Relaxed structures: In0.375Ga0.625As/In0.5625Al0.4375P on In0.375Ga0.625As(001)

Each layer is strained to the substrate's lattice, and an alloy is one quasirandom cell.

A superlattice of the two layers (Al11As24Ga15In22P24), relaxed in r2SCAN:
96
Lattice="8.2222 0 0 0 8.2222 0 0 0 34.1374" pbc="T T T"
Ga 8.208 4.168 0.647
Ga 4.126 4.164 0.666
Ga 4.125 8.164 0.688
In 8.206 8.17 0.672
As 2.055 4.2 2.021
As 6.169 4.222 2.054
As 2.159 8.126 2.137
As 6.061 8.11 2.171
In 2.095 2.09 3.567
In 6.128 2.093 3.571
Ga 2.092 6.122 3.557
Ga 6.135 6.125 3.595
As 0.01 6.159 4.914
As 4.104 6.059 5.032
As 0.002 2.046 5.084
As 4.11 2.161 5.203
In 0.004 4.147 6.591
Ga 4.109 4.149 6.601
In 0.004 8.171 6.597
In 4.109 8.182 6.599
As 2.158 4.129 8.089
As 6.066 4.131 8.086
As 2.057 8.216 8.204
As 6.167 8.215 8.2
Ga 2.091 2.096 9.518
Ga 6.134 2.095 9.517
Ga 2.089 6.138 9.513
Ga 6.135 6.138 9.512
As 0.001 6.07 10.821
As 0.002 2.166 10.861
As 4.111 6.163 10.923
As 4.111 2.058 10.966
Ga 0.003 4.147 12.317
Ga 4.11 4.14 12.328
In 0.004 8.204 12.328
Ga 4.11 8.19 12.331
As 2.058 4.191 13.709
As 6.166 4.187 13.698
As 2.165 8.136 13.808
As 6.06 8.144 13.796
Ga 2.098 6.133 15.224
Ga 6.129 6.136 15.195
In 2.102 2.082 15.264
In 6.123 2.083 15.262
As 8.209 6.177 16.532
As 4.132 6.051 16.667
As 0.001 2.028 16.771
As 4.112 2.154 16.908
In 8.201 4.174 18.208
Al 4.129 4.169 18.268
In 4.131 8.148 18.271
In 8.2 8.141 18.275
P 2.141 4.241 19.58
P 6.079 4.14 19.662
P 2.054 8.105 19.745
P 6.165 8.203 19.824
In 2.067 2.113 21.015
Al 6.152 2.109 20.997
Al 2.068 6.117 21.027
Al 6.153 6.12 21.024
P 4.114 6.061 22.299
P 8.217 6.05 22.277
P 4.23 2.158 22.392
P 8.102 2.166 22.369
Al 4.144 4.141 23.713
Al 8.187 4.14 23.708
In 4.147 8.19 23.717
In 8.179 8.189 23.716
P 2.055 4.111 24.929
P 6.165 4.227 25.048
P 2.061 0.006 25.138
P 6.154 8.119 25.258
In 2.074 2.12 26.531
In 6.151 2.118 26.532
In 2.072 6.109 26.527
Al 6.153 6.114 26.529
P 4.227 6.046 27.946
P 8.11 6.138 27.872
P 0 2.074 27.987
P 4.113 2.167 28.059
Al 4.146 4.139 29.389
In 8.179 4.141 29.437
In 4.15 8.187 29.382
In 8.179 8.184 29.39
P 2.174 4.223 30.727
P 2.056 8.115 30.823
P 6.036 4.104 30.86
P 6.162 0.009 30.957
In 2.094 2.087 32.147
Al 2.091 6.138 32.125
Al 6.132 6.14 32.145
Al 6.129 2.086 32.194
P 0.003 6.061 33.338
P 8.131 2.162 33.492
P 4.11 6.17 33.453
P 4.202 2.049 33.607
